Relaxed structures from a DFT study of B on Ge's site next to a vacancy of Si in SiGe (F-43m)

They can include metastable forms and reference structures, such as a clean host or a free molecule. Learned potentials proposed many of the starting structures, and made any amorphous part.

A periodic cell (BGe127Si127, charge +1), relaxed in HSE06:
255
Lattice="-11.1025 11.1025 11.1025 11.1025 -11.1025 11.1025 11.1025 11.1025 -11.1025" pbc="T T T"
Si 9.714 9.719 -9.713
Ge 13.876 8.325 -8.325
Si 6.941 9.717 -6.934
Si 12.487 9.712 -6.939
Ge 5.55 8.326 -5.552
Ge 5.556 13.876 -5.553
Ge 13.873 5.551 -5.548
Ge 11.102 8.323 -5.548
Ge 8.336 11.102 -5.542
Si 15.264 4.177 -4.151
Si 6.933 6.918 -4.183
Si 12.49 6.939 -4.159
Si 4.16 9.715 -4.16
Si 9.727 9.713 -4.151
Si 6.941 12.49 -4.163
Si 4.17 15.264 -4.166
Ge 5.547 5.525 -2.8
Ge 11.099 5.549 -2.781
Ge 8.33 8.312 -2.788
Ge 5.553 11.1 -2.776
Ge 2.785 13.877 -2.779
Ge 2.77 19.424 -2.765
Si 4.163 1.389 -1.389
Si 6.938 4.163 -1.39
Si 12.489 4.167 -1.39
Si 4.161 6.927 -1.401
Si 9.718 6.939 -1.39
Si 1.381 9.72 -1.38
Si 6.939 9.705 -1.396
Si 4.167 12.489 -1.387
Si 1.408 15.279 -1.401
Ge 2.777 0.005 0.002
Ge 19.432 0.002 -0.003
Ge 0.001 2.778 -0.001
Ge 5.547 2.78 -0.001
Ge 11.104 2.777 -0.002
Ge 16.65 2.777 -0.004
Ge 2.76 5.564 -0.003
Ge 8.328 5.553 -0.002
Ge 13.881 5.558 0.001
Ge 5.55 8.318 -0.01
Ge 11.109 8.331 0.001
Ge 2.779 11.102 0.002
Ge 8.327 11.099 -0.004
Ge 0.031 13.893 -0.016
Ge 5.553 13.881 -0.003
Ge 2.785 16.657 0.001
Ge 0.003 19.439 0.001
Si 15.26 -1.385 1.385
Si 1.386 1.39 1.388
Si 6.94 1.389 1.386
Si 12.489 1.387 1.385
Si 18.042 1.389 1.387
Si -1.389 4.165 1.388
Si 4.153 4.172 1.387
Si 9.719 4.169 1.385
Si 15.266 4.164 1.386
Si 6.938 6.938 1.385
Si 1.365 6.96 1.393
Si 12.502 6.951 1.386
Si 4.165 9.709 1.385
Si 9.715 9.715 1.386
Si 1.39 12.492 1.386
Si 6.94 12.491 1.387
Si 4.167 15.265 1.389
Si 1.387 18.041 1.379
Ge 13.878 -2.777 2.776
Ge 19.427 -2.772 2.776
Ge 0 0.003 2.778
Ge 5.551 0 2.776
Ge 11.103 -0.002 2.773
Ge 16.653 -0.001 2.776
Ge -2.772 2.777 2.779
Ge 2.766 2.785 2.776
Ge 8.329 2.778 2.773
Ge 13.88 2.774 2.771
Ge -0.027 5.575 2.78
Ge 5.549 5.552 2.773
Ge 11.11 5.56 2.775
Ge 16.651 5.551 2.778
Ge 2.774 8.327 2.776
Ge 8.325 8.329 2.771
Ge 0.004 11.102 2.775
Ge 5.55 11.102 2.776
Ge 11.102 11.1 2.778
Ge 2.779 13.876 2.776
Ge -0.001 16.653 2.781
Si -1.445 12.46 4.115
Si 15.262 -4.163 4.167
Si 6.941 -1.393 4.161
Si 12.487 -1.388 4.166
Si -1.38 1.388 4.173
Si 4.158 1.39 4.161
Si 9.714 1.386 4.16
Si 15.265 1.389 4.164
Si -4.162 4.164 4.163
Si 1.375 4.177 4.165
Si 6.937 4.163 4.159
Si 12.492 4.161 4.156
Si 4.163 6.936 4.166
Si 9.712 6.941 4.156
Si 15.256 6.928 4.172
Si -1.427 6.979 4.156
Si 1.388 9.711 4.167
Si 6.94 9.714 4.164
Si 12.479 9.706 4.172
Si 4.165 12.493 4.169
Si 1.381 15.258 4.158
Si -1.396 18.036 4.158
Si 4.16 18.038 4.163
Ge 8.324 0 5.548
Ge 5.551 2.773 5.547
Ge 11.105 2.775 5.541
Ge -2.777 5.558 5.548
Ge 8.326 5.554 5.541
Ge -0.012 8.33 5.548
Ge -2.859 11.089 5.498
Ge 8.325 11.107 5.549
Ge -0.036 13.877 5.52
Ge -2.777 16.618 5.52
Ge 8.33 -5.539 5.566
Ge 5.55 -2.775 5.552
Ge 11.102 -2.779 5.556
Ge 2.776 -0.001 5.552
Ge 13.876 -0.002 5.553
Ge 0.012 2.779 5.566
Ge 13.873 5.54 5.556
Ge 2.772 5.551 5.556
Ge 5.548 8.325 5.553
Ge 11.091 8.322 5.556
Ge 2.774 11.102 5.551
Ge 5.55 13.888 5.56
Si 9.718 -6.937 6.939
Si 12.49 -4.168 6.939
Si 4.159 -1.391 6.938
Si 9.706 -1.382 6.945
Si 6.94 1.389 6.937
Si 12.488 1.396 6.94
Si -1.386 4.167 6.939
Si 4.169 4.155 6.945
Si 9.728 4.177 6.918
Si 1.383 6.939 6.939
Si 6.947 6.938 6.94
Si 12.492 6.941 6.937
Si -4.162 6.951 6.927
Si -1.427 9.722 6.899
Si 4.163 9.712 6.942
Si 9.712 9.721 6.937
Si -4.167 12.487 6.938
Si 1.366 12.485 6.919
Si 6.938 12.493 6.94
Si -1.398 15.256 6.933
Si 6.933 -4.143 6.961
Si 1.407 1.382 6.961
Si -6.949 9.706 6.95
Ge 8.328 -8.325 8.325
Ge 11.099 -5.546 8.33
Ge 2.779 -2.772 8.338
Ge 13.873 -2.778 8.327
Ge 5.55 -0.001 8.323
Ge 11.1 -0.004 8.329
Ge -2.774 2.777 8.325
Ge 8.342 2.791 8.295
Ge 0.005 5.548 8.33
Ge 5.546 5.55 8.328
Ge -5.552 5.56 8.318
Ge 11.107 5.556 8.322
Ge -2.777 8.33 8.32
Ge 2.772 8.322 8.327
Ge 8.325 8.337 8.324
Ge -5.555 11.1 8.327
Ge -0.027 11.098 8.303
Ge 5.549 11.105 8.326
Ge -2.781 13.873 8.327
Ge 2.76 13.881 8.315
Ge 5.547 -5.527 8.353
Ge 8.324 -2.743 8.363
Ge 0.024 -0.004 8.353
Ge 2.807 2.774 8.363
Si 6.938 -6.937 9.715
Si 12.489 -6.937 9.711
Si 9.704 -4.156 9.725
Si -1.386 1.387 9.715
Si 9.718 1.432 9.71
Si -4.161 4.169 9.709
Si 1.394 4.153 9.725
Si 6.983 4.168 9.71
Si -6.933 6.941 9.717
Si -1.386 6.939 9.711
Si 4.169 6.933 9.723
Si 9.727 6.959 9.701
Si -9.713 9.722 9.717
Si -4.162 9.715 9.714
Si 1.375 9.713 9.701
Si 6.937 9.719 9.715
Si -1.389 12.49 9.713
Si 4.153 12.491 9.707
Si 4.17 -4.123 9.753
Si 1.428 -1.381 9.753
Si 6.909 -1.337 9.773
Si 4.213 1.358 9.773
Ge 8.321 -5.552 11.108
Ge 11.065 -2.742 11.104
Ge 8.308 0.11 11.119
Ge -0.001 2.77 11.108
Ge 5.659 2.759 11.116
Ge 2.808 5.514 11.104
Ge -2.774 5.553 11.101
Ge 8.341 5.582 11.087
Ge -5.547 8.329 11.104
Ge 0.012 8.312 11.099
Ge 5.551 8.331 11.105
Ge -2.772 11.099 11.101
Ge 2.766 11.102 11.093
Ge 5.537 -2.722 11.185
Ge 2.829 -0.013 11.185
Si 9.72 4.169 12.444
Si 6.935 -4.162 12.493
Si 9.654 -1.336 12.519
Si 1.389 1.385 12.493
Si 4.215 4.103 12.519
Si -1.386 4.163 12.491
Si -4.161 6.938 12.491
Si 1.408 6.917 12.496
Si 6.94 6.942 12.489
Si -6.94 9.714 12.489
Si -1.38 9.705 12.49
Si 4.271 -1.28 12.678
Ge 8.318 2.767 13.778
Ge 2.781 -2.769 13.903
Ge 8.244 -2.722 13.891
Ge 2.829 2.693 13.891
Ge -2.775 2.78 13.882
Ge 0.024 5.525 13.882
Ge -5.549 5.552 13.88
Ge 5.55 5.555 13.878
Ge -2.767 8.318 13.879
B 5.224 -0.326 14.205
Si 6.751 -1.279 15.157
Si 4.271 1.2 15.158
Si 6.908 4.106 15.217
Si -1.387 1.389 15.265
Si 1.428 4.125 15.259
Si -4.164 4.172 15.276
Si -1.375 6.927 15.267
Ge 5.526 -2.769 16.647
Ge 2.781 -0.025 16.647
Ge 5.537 2.693 16.6
Ge 0.006 2.775 16.65
Ge 2.778 5.54 16.65
Si 1.399 1.39 18.03
Si 4.17 4.125 18.002
Ge 0.008 0 19.421
Ge 2.778 2.775 19.422
Si -1.383 1.391 20.812

A periodic cell (BGe127Si127, net moment 1 μB), relaxed in HSE06:
255
Lattice="-11.1025 11.1025 11.1025 11.1025 -11.1025 11.1025 11.1025 11.1025 -11.1025" pbc="T T T"
Ge 11.096 11.102 -8.33
Si 6.941 9.71 -6.934
Si 12.482 9.712 -6.945
Ge 5.554 13.877 -5.552
Ge 13.875 5.55 -5.548
Ge 11.101 8.324 -5.548
Ge 8.334 11.099 -5.543
Si 9.713 4.162 -4.154
Si 6.938 6.934 -4.162
Si 12.491 6.94 -4.158
Si 6.94 12.489 -4.163
Si 4.165 15.262 -4.163
Si 15.267 4.178 -4.148
Si 9.729 9.716 -4.149
Ge 2.777 2.78 -2.778
Ge 8.324 2.773 -2.77
Ge 13.877 2.778 -2.773
Ge 5.544 5.531 -2.794
Ge 11.103 5.552 -2.77
Ge 8.329 8.326 -2.773
Ge 5.549 11.099 -2.778
Ge 2.775 13.877 -2.776
Ge 2.768 19.423 -2.762
Si 4.16 1.39 -1.385
Si 9.716 1.385 -1.387
Si 15.266 1.387 -1.387
Si 6.936 4.165 -1.387
Si 12.495 4.169 -1.384
Si 4.154 6.933 -1.399
Si 9.72 6.944 -1.384
Si 6.938 9.715 -1.387
Si 4.16 12.486 -1.388
Si 4.165 18.038 -1.382
Si 1.384 20.819 -1.382
Ge 2.773 0.003 0.003
Ge 5.542 2.785 0.001
Ge 11.107 2.776 -0.001
Ge 16.657 2.777 -0.001
Ge 2.74 5.584 0.001
Ge 8.327 5.556 -0.001
Ge 13.885 5.561 0.002
Ge 5.544 8.323 -0.008
Ge 11.111 8.335 0.002
Ge 2.765 11.107 0.004
Ge 8.328 11.106 -0.001
Ge 5.549 13.878 -0.004
Ge 2.775 16.651 0.002
Ge -0.003 19.429 0.002
Si 4.164 -1.387 1.386
Si 1.382 1.391 1.388
Si 6.941 1.39 1.385
Si 12.493 1.384 1.385
Si 18.043 1.387 1.39
Si 4.141 4.183 1.385
Si 9.722 4.171 1.385
Si 15.271 4.167 1.387
Si 6.935 6.942 1.385
Si 1.333 6.992 1.387
Si 12.506 6.955 1.387
Si 4.156 9.715 1.385
Si 9.718 9.721 1.387
Si 1.372 12.496 1.387
Si 6.938 12.492 1.39
Si -1.391 15.263 1.39
Si 4.16 15.26 1.388
Si 1.388 18.042 1.387
Ge 2.776 -2.775 2.775
Ge 5.553 0.002 2.773
Ge 11.108 -0.007 2.771
Ge 16.653 -0.005 2.777
Ge -2.774 2.778 2.779
Ge 2.761 2.789 2.774
Ge 8.331 2.78 2.771
Ge 13.884 2.774 2.769
Ge -0.033 5.586 2.778
Ge 5.543 5.557 2.771
Ge 11.113 5.563 2.774
Ge 2.76 8.336 2.776
Ge 8.325 8.333 2.769
Ge -0.035 11.123 2.774
Ge 5.546 11.103 2.777
Ge 2.768 13.875 2.777
Ge 5.551 16.648 2.773
Ge 0 16.654 2.781
Ge -2.779 19.422 2.777
Si -1.433 6.995 4.149
Si 6.944 -1.395 4.156
Si 12.492 -1.396 4.162
Si -1.385 1.388 4.17
Si 4.156 1.393 4.156
Si 9.716 1.384 4.155
Si 15.264 1.387 4.166
Si -4.164 4.168 4.164
Si 1.37 4.183 4.161
Si 6.934 4.165 4.155
Si 12.496 4.162 4.153
Si 4.154 6.941 4.162
Si 9.713 6.945 4.153
Si 15.26 6.933 4.174
Si 1.365 9.724 4.154
Si 6.937 9.713 4.166
Si 12.484 9.709 4.174
Si -1.423 12.503 4.156
Si 4.159 12.493 4.169
Si -4.151 15.231 4.156
Si 1.38 15.261 4.168
Si -1.393 18.034 4.168
Si 4.16 18.034 4.158
Ge 5.55 -2.783 5.539
Ge 16.652 -2.787 5.549
Ge 2.768 -0.001 5.539
Ge 8.324 -0.001 5.543
Ge 5.55 2.773 5.543
Ge 11.109 2.775 5.534
Ge -2.776 5.566 5.545
Ge 8.325 5.558 5.535
Ge -0.014 8.335 5.547
Ge -2.848 11.102 5.502
Ge 2.764 11.101 5.549
Ge 8.33 -5.544 5.559
Ge 11.102 -2.779 5.554
Ge 13.871 -0.003 5.555
Ge 0.006 2.779 5.559
Ge 13.874 5.543 5.556
Ge 2.772 5.551 5.554
Ge 5.548 8.32 5.556
Ge 11.094 8.323 5.556
Ge 8.325 11.105 5.55
Ge -0.014 13.877 5.555
Ge 5.548 13.886 5.56
Ge -2.778 16.639 5.555
Si 9.722 -6.935 6.937
Si 12.492 -4.169 6.936
Si 4.152 -1.399 6.914
Si 9.706 -1.384 6.942
Si 15.26 -1.393 6.939
Si 1.403 1.384 6.95
Si 6.937 1.387 6.932
Si 12.478 1.392 6.944
Si -1.385 4.171 6.937
Si 4.167 4.155 6.942
Si 9.73 4.179 6.905
Si 1.381 6.941 6.936
Si 6.943 6.927 6.944
Si 12.491 6.94 6.939
Si -4.162 6.952 6.931
Si -1.427 9.725 6.903
Si 4.157 9.709 6.939
Si 9.71 9.716 6.94
Si -4.165 12.489 6.944
Si 1.382 12.49 6.941
Si 6.937 12.492 6.94
Si 6.935 -4.148 6.95
Si -6.948 9.706 6.958
Ge 8.329 -8.323 8.323
Ge 11.095 -5.538 8.333
Ge 2.778 -2.772 8.331
Ge 13.863 -2.773 8.331
Ge 8.314 -2.746 8.348
Ge 5.533 -0.018 8.293
Ge 11.077 0.007 8.339
Ge -2.773 2.778 8.323
Ge 2.804 2.763 8.348
Ge 8.349 2.798 8.279
Ge 0.013 5.545 8.333
Ge 5.558 5.526 8.339
Ge -5.553 5.558 8.32
Ge 11.103 5.553 8.321
Ge -2.772 8.329 8.325
Ge 2.778 8.312 8.331
Ge 8.325 8.326 8.327
Ge -5.553 11.102 8.333
Ge -0.021 11.096 8.309
Ge 5.547 11.101 8.325
Ge 5.549 -5.525 8.351
Ge 0.025 -0.002 8.351
Si 9.717 -9.713 9.71
Si 6.941 -6.933 9.715
Si 12.485 -6.931 9.712
Si 9.699 -4.142 9.723
Si 12.466 -1.375 9.723
Si 6.909 -1.337 9.74
Si -1.383 1.39 9.715
Si 4.213 1.358 9.739
Si 9.677 1.425 9.719
Si 1.409 4.148 9.723
Si 6.976 4.126 9.719
Si -4.162 4.166 9.71
Si 12.491 4.166 9.71
Si -1.38 6.934 9.713
Si 4.176 6.915 9.723
Si 9.717 6.94 9.711
Si -4.162 9.712 9.717
Si 1.381 9.706 9.704
Si 6.934 9.711 9.714
Si 4.171 -4.12 9.751
Si 1.43 -1.38 9.751
Ge 11.099 -8.321 11.102
Ge 8.32 -5.543 11.106
Ge 11.011 -2.688 11.116
Ge 8.105 0.246 11.121
Ge 5.795 2.556 11.12
Ge 0.008 2.769 11.106
Ge 11.098 2.788 11.096
Ge -2.771 5.548 11.102
Ge 2.862 5.46 11.116
Ge 8.339 5.547 11.097
Ge -5.549 8.325 11.105
Ge 0.032 8.292 11.103
Ge 5.555 8.317 11.106
Ge -2.766 11.093 11.104
Ge 2.772 11.096 11.095
Ge 8.326 11.101 11.099
Ge 5.541 -2.713 11.168
Ge 2.837 -0.009 11.168
Si 9.71 -6.931 12.491
Si 6.932 -4.15 12.49
Si 9.561 -1.241 12.49
Si 1.401 1.381 12.49
Si 4.309 4.011 12.49
Si -1.38 4.159 12.491
Si -4.161 6.933 12.49
Si 1.44 6.885 12.489
Si 6.944 6.924 12.49
Si -1.369 9.693 12.488
Si 4.163 9.708 12.488
Si 9.708 9.712 12.491
Si 4.277 -1.274 12.671
Ge 8.307 2.755 13.832
Ge 5.551 -5.545 13.88
Ge 2.788 -2.763 13.9
Ge 8.239 -2.698 13.881
Ge 0.006 0.001 13.88
Ge 2.852 2.688 13.881
Ge -2.774 2.778 13.882
Ge 0.034 5.519 13.88
Ge 5.571 5.516 13.876
Ge -2.763 8.313 13.876
Ge 2.785 8.312 13.878
B 5.222 -0.328 14.209
Si 6.753 -1.27 15.165
Si 4.279 1.203 15.166
Si -1.384 1.388 15.267
Si 1.443 4.118 15.251
Si -4.164 4.167 15.272
Si -1.369 6.922 15.264
Si 4.172 6.917 15.257
Ge 5.551 2.704 16.604
Ge 0.014 2.775 16.648
Ge 2.783 5.537 16.65
Ge 5.529 -2.763 16.653
Ge 2.787 -0.022 16.653
Si 1.4 1.39 18.034
Si 4.173 4.124 18.005
Ge 0.006 -0.002 19.423

A periodic cell (BGe127Si127, charge -1, net moment 2 μB), relaxed in r2SCAN:
255
Lattice="-11.0935 11.0935 11.0935 11.0935 -11.0935 11.0935 11.0935 11.0935 -11.0935" pbc="T T T"
Si 6.934 9.706 -6.932
Si 12.478 9.705 -6.935
Ge 5.545 8.318 -5.545
Ge 11.094 8.316 -5.546
Ge 8.323 11.095 -5.543
Si 6.933 6.926 -4.162
Si 12.481 6.931 -4.155
Si 9.711 9.704 -4.155
Si 6.929 12.482 -4.161
Si 15.252 4.173 -4.145
Ge 13.86 2.774 -2.775
Ge 5.543 5.52 -2.797
Ge 11.089 5.54 -2.777
Ge 8.32 8.316 -2.772
Ge 5.543 11.094 -2.773
Si 15.251 1.39 -1.387
Si 6.935 4.144 -1.404
Si 12.482 4.167 -1.383
Si 4.158 6.917 -1.4
Si 9.711 6.931 -1.385
Si 6.93 9.704 -1.388
Si 4.155 12.481 -1.386
Si 9.702 12.479 -1.388
Ge 5.544 2.77 -0.008
Ge 11.09 2.774 -0.006
Ge 16.638 2.78 0.002
Ge 2.765 5.548 -0.001
Ge 8.319 5.539 -0.009
Ge 13.872 5.557 0.007
Ge 5.542 8.311 -0.008
Ge 11.101 8.318 0.006
Ge 2.765 11.094 0.001
Ge 8.318 11.09 0.001
Ge 5.545 13.869 -0.003
Ge 2.772 16.642 -0.007
Si 9.705 -1.385 1.384
Si 15.252 -1.385 1.387
Si 1.386 1.388 1.382
Si 6.936 1.389 1.382
Si 12.479 1.39 1.385
Si 18.03 1.39 1.384
Si 4.158 4.159 1.382
Si 9.72 4.173 1.385
Si 15.26 4.172 1.395
Si 1.373 6.938 1.388
Si 6.933 6.929 1.381
Si 12.524 6.973 1.4
Si -1.449 9.688 1.447
Si 4.155 9.703 1.383
Si 9.709 9.706 1.388
Si 1.373 12.471 1.394
Si 6.93 12.479 1.387
Si 4.155 15.253 1.385
Si 1.372 18.012 1.386
Ge 13.867 -2.773 2.776
Ge -0.001 0.001 2.771
Ge 5.547 -0.002 2.77
Ge 11.092 0.001 2.773
Ge 16.64 0.003 2.775
Ge 2.77 2.775 2.772
Ge 8.327 2.78 2.77
Ge 13.867 2.779 2.772
Ge 5.545 5.546 2.771
Ge -0.019 5.565 2.782
Ge 11.118 5.569 2.771
Ge 2.765 8.322 2.775
Ge 8.32 8.317 2.772
Ge -0.026 11.091 2.778
Ge 5.542 11.092 2.775
Ge 2.765 13.864 2.772
Ge 8.318 13.865 2.775
Ge -0.024 16.614 2.771
Ge 5.544 16.639 2.773
Ge -2.772 19.412 2.772
Ge 2.765 19.405 2.77
Ge -2.893 8.44 2.931
Si 6.934 -1.39 4.16
Si 12.478 -1.386 4.162
Si -1.389 1.389 4.157
Si 4.159 1.386 4.158
Si 9.709 1.39 4.161
Si 15.249 1.39 4.164
Si -4.161 4.176 4.161
Si 1.379 4.166 4.157
Si 6.934 4.16 4.158
Si 12.493 4.174 4.163
Si 4.156 6.934 4.157
Si 9.711 6.934 4.161
Si -1.423 6.97 4.151
Si 1.371 9.705 4.161
Si 6.932 9.704 4.162
Si -1.452 12.417 4.183
Si 4.155 12.483 4.164
Si 1.37 15.238 4.163
Si 6.931 15.254 4.162
Si -1.389 18.02 4.161
Si 4.154 18.023 4.161
Ge -5.389 8.44 5.428
Ge -2.905 10.923 5.417
Ge 5.545 -2.776 5.548
Ge 2.774 -0.003 5.546
Ge 8.321 0 5.548
Ge -0.002 2.775 5.546
Ge 5.548 2.772 5.545
Ge 11.098 2.78 5.547
Ge 16.641 2.781 5.544
Ge 2.77 5.548 5.545
Ge 8.322 5.544 5.548
Ge 13.892 5.577 5.532
Ge 11.099 8.322 5.544
Ge 2.764 11.092 5.544
Ge 8.32 11.093 5.548
Ge -0.033 13.839 5.533
Ge -2.777 16.632 5.544
Ge 2.764 16.633 5.547
Ge 8.32 -5.549 5.55
Ge 11.094 -2.775 5.55
Ge 13.859 0.003 5.555
Ge -2.77 5.558 5.551
Ge -0.012 8.317 5.553
Ge 5.544 8.316 5.551
Ge 5.543 13.874 5.555
Si 9.712 -6.937 6.935
Si 6.933 -4.159 6.939
Si 12.481 -4.167 6.935
Si 4.16 -1.387 6.937
Si 9.704 -1.388 6.939
Si 15.248 -1.389 6.937
Si 1.384 1.385 6.93
Si 6.932 1.385 6.936
Si 12.466 1.387 6.948
Si -1.39 4.162 6.931
Si 4.159 4.161 6.93
Si 9.707 4.157 6.939
Si 15.254 4.173 6.929
Si 1.383 6.935 6.931
Si 6.934 6.927 6.939
Si 12.491 6.937 6.929
Si -4.17 6.97 6.898
Si -6.874 9.686 6.872
Si -1.427 9.72 6.895
Si 4.156 9.709 6.933
Si 9.712 9.706 6.932
Si -4.139 12.416 6.869
Si 1.373 12.478 6.929
Si 6.933 12.484 6.936
Si -1.392 15.241 6.929
Ge 8.319 -8.313 8.326
Ge 5.544 -5.524 8.346
Ge 11.089 -5.544 8.326
Ge 2.778 -2.776 8.329
Ge 8.316 -2.771 8.327
Ge 13.858 -2.775 8.326
Ge 0.009 0.001 8.33
Ge 5.547 -0.001 8.326
Ge 11.07 0.002 8.346
Ge -2.775 2.775 8.319
Ge 2.769 2.776 8.314
Ge 8.32 2.766 8.329
Ge 13.865 2.78 8.318
Ge -0.003 5.547 8.319
Ge 5.545 5.536 8.33
Ge 11.098 5.549 8.317
Ge -5.539 5.564 8.303
Ge -2.768 8.316 8.309
Ge 2.77 8.32 8.319
Ge 8.323 8.319 8.322
Ge -5.544 11.091 8.295
Ge -0.019 11.084 8.302
Ge 5.545 11.095 8.32
Ge -2.788 13.838 8.288
Si 6.935 -6.919 9.72
Si 12.483 -6.938 9.699
Si 9.701 -4.156 9.719
Si 1.4 -1.389 9.721
Si 6.931 -1.386 9.72
Si 12.464 -1.391 9.72
Si 4.153 1.392 9.704
Si 6.934 4.144 9.722
Si -4.164 4.166 9.7
Si 1.384 4.161 9.705
Si 12.472 4.156 9.71
Si -6.933 6.938 9.694
Si -1.39 6.935 9.704
Si 4.16 6.936 9.706
Si 9.707 6.927 9.709
Si -4.16 9.705 9.692
Si 1.378 9.708 9.7
Si 6.935 9.708 9.706
Si -6.927 12.471 9.694
Si -1.392 12.478 9.694
Si 4.172 -4.12 9.752
Si 9.665 1.373 9.752
Ge 11.09 -8.313 11.092
Ge 8.305 -5.516 11.12
Ge 11.062 -2.759 11.121
Ge 2.789 0.011 11.11
Ge -0.007 2.776 11.09
Ge 5.535 2.756 11.111
Ge 11.082 2.767 11.1
Ge -2.775 5.547 11.091
Ge 8.32 5.537 11.099
Ge 2.769 5.552 11.09
Ge -5.546 8.322 11.086
Ge -0.002 8.32 11.092
Ge 5.548 8.321 11.095
Ge 11.098 8.319 11.085
Ge -8.32 11.094 11.086
Ge -2.777 11.091 11.086
Ge 2.769 11.094 11.09
Ge 8.328 11.097 11.086
Ge 5.549 -2.711 11.16
Ge 8.257 -0.004 11.16
Si 9.701 -6.92 12.482
Si 6.951 -4.099 12.54
Si 1.383 1.391 12.475
Si 9.665 4.114 12.493
Si -1.391 4.161 12.481
Si 4.154 4.163 12.475
Si -4.164 6.934 12.478
Si 1.385 6.936 12.481
Si 6.932 6.93 12.481
Si -6.938 9.703 12.476
Si 9.709 9.705 12.475
Si 4.281 -1.215 12.603
Si 6.76 1.263 12.603
B 5.234 0.311 13.552
Ge 8.316 -8.312 13.868
Ge 5.548 -5.523 13.87
Ge 2.838 -2.711 13.869
Ge 0.004 -0.002 13.868
Ge 8.258 2.705 13.87
Ge 2.792 2.754 13.855
Ge 0.01 5.535 13.866
Ge 5.547 5.541 13.868
Ge -2.77 8.315 13.865
Si 4.286 1.26 15.08
Si 4.218 -4.098 15.273
Si 1.398 -1.386 15.252
Si -1.385 1.385 15.253
Si 1.402 4.143 15.254
Si 6.932 4.145 15.252
Si -1.381 6.927 15.255
Si 4.16 6.929 15.253
Ge 2.839 -0.004 16.577
Ge 5.55 2.705 16.578
Ge 0.009 2.766 16.641
Ge 2.778 5.536 16.641
Si 1.431 1.372 17.986
Si 4.172 4.113 17.985
Ge 2.799 -2.76 19.383
Ge 0.025 0.002 19.391
Ge 2.779 2.766 19.402
Si 1.399 -1.391 20.785
Si -1.373 1.388 20.787
